Relaxed structures: P4/mmm FePd(101) on Fm-3m Mg2Ge(111)

3 cells of FePd(101) on 2 of Mg2Ge(111), with [10-1] along [10-1]; the film is strained by −2.5% and −4.1% in the plane and +3.6% along its normal. The learned potential PET-MAD placed the film on the substrate, for up to three pairs of terminations. DFT then relaxed up to 6 Å on each side of the interface, with the rest of the substrate held and the rest of the film rigid, and the same atoms of each slab alone.

The interface (18 Fe, 14 Ge, 28 Mg and 18 Pd atoms), relaxed in r2SCAN+rVV10:
78
Lattice="4.4848 0 0 0 7.7679 0 0 0 50.4" pbc="T T F"
Mg 4.484 2.59 6.986
Mg 2.242 6.474 6.986
Ge 4.483 0 7.688
Ge 2.241 3.884 7.688
Mg 2.243 1.295 8.687
Mg 0.001 5.179 8.687
Mg 0.001 0 10.485
Mg 2.244 3.884 10.485
Ge 2.243 1.295 11.426
Ge 0 5.179 11.426
Mg 0 2.589 12.325
Mg 2.242 6.473 12.325
Mg 2.242 1.295 14.156
Mg 0 5.179 14.156
Ge 0 2.589 15.072
Ge 2.242 6.473 15.072
Mg 0 0 15.987
Mg 2.242 3.884 15.987
Mg 0 2.589 17.818
Mg 2.242 6.473 17.818
Ge 0 0 18.734
Ge 2.242 3.884 18.734
Mg 2.242 1.295 19.649
Mg 0 5.179 19.649
Mg 0 0 21.48
Mg 2.242 3.884 21.48
Ge 2.242 1.295 22.396
Ge 0 5.179 22.396
Mg 0 2.589 23.311
Mg 2.242 6.473 23.311
Mg 2.242 1.295 25.142
Mg 0 5.179 25.142
Ge 4.475 2.588 26.068
Ge 2.249 6.472 26.064
Mg 2.228 3.883 26.994
Mg 0.009 7.762 27.006
Mg 4.477 2.591 28.803
Mg 2.223 6.466 28.81
Ge 2.203 3.884 29.823
Ge 0.012 7.763 29.842
Mg 2.262 1.29 30.308
Mg 4.431 5.177 30.363
Pd 1.47 0.001 32.396
Pd 1.52 2.626 32.412
Pd 1.557 5.186 32.401
Fe 3.767 1.304 32.635
Fe 3.716 6.523 32.625
Fe 3.728 3.891 32.657
Fe 2.304 1.305 34.632
Fe 2.312 3.901 34.701
Pd 0.094 5.2 34.743
Fe 2.306 6.495 34.681
Pd 0.078 0.018 34.786
Pd 0.086 2.606 34.762
Pd 3.014 2.605 36.947
Pd 3.023 5.198 36.948
Pd 3.009 0.02 36.957
Fe 0.781 1.315 36.972
Fe 0.785 3.904 36.966
Fe 0.778 6.489 36.974
Pd 1.496 0.019 39.191
Fe 3.738 1.313 39.191
Pd 1.496 2.608 39.191
Fe 3.738 3.903 39.191
Pd 1.496 5.197 39.191
Fe 3.738 6.492 39.191
Pd 4.434 0.019 41.455
Fe 2.192 1.313 41.455
Pd 4.434 2.608 41.455
Fe 2.192 3.903 41.455
Pd 4.434 5.197 41.455
Fe 2.192 6.492 41.455
Pd 2.888 0.019 43.719
Fe 0.645 1.313 43.719
Pd 2.888 2.608 43.719
Fe 0.645 3.903 43.719
Pd 2.888 5.197 43.719
Fe 0.645 6.492 43.719

The strained slab of P4/mmm FePd(101) alone (18 Fe and 18 Pd atoms), relaxed in r2SCAN+rVV10:
36
Lattice="4.4848 0 0 0 7.7679 0 0 0 25.6" pbc="T T F"
Fe 3.775 1.287 7.253
Pd 1.559 2.582 7.304
Fe 3.775 3.877 7.253
Pd 1.559 5.171 7.304
Fe 3.775 6.466 7.253
Pd 1.559 7.761 7.304
Pd 4.338 2.582 9.445
Pd 4.338 5.171 9.445
Pd 4.338 7.761 9.445
Fe 2.095 1.288 9.536
Fe 2.095 3.877 9.536
Fe 2.095 6.466 9.536
Fe 0.649 1.288 11.68
Pd 2.897 2.582 11.724
Fe 0.649 3.877 11.68
Pd 2.897 5.171 11.724
Fe 0.649 6.466 11.68
Pd 2.897 7.761 11.724
Fe 3.612 1.288 13.932
Pd 1.37 2.582 13.932
Fe 3.612 3.877 13.932
Pd 1.37 5.171 13.932
Fe 3.612 6.466 13.932
Pd 1.37 7.761 13.932
Fe 2.066 1.288 16.196
Pd 4.308 2.582 16.196
Fe 2.066 3.877 16.196
Pd 4.308 5.171 16.196
Fe 2.066 6.466 16.196
Pd 4.308 7.761 16.196
Fe 0.519 1.288 18.46
Pd 2.762 2.582 18.46
Fe 0.519 3.877 18.46
Pd 2.762 5.171 18.46
Fe 0.519 6.466 18.46
Pd 2.762 7.761 18.46
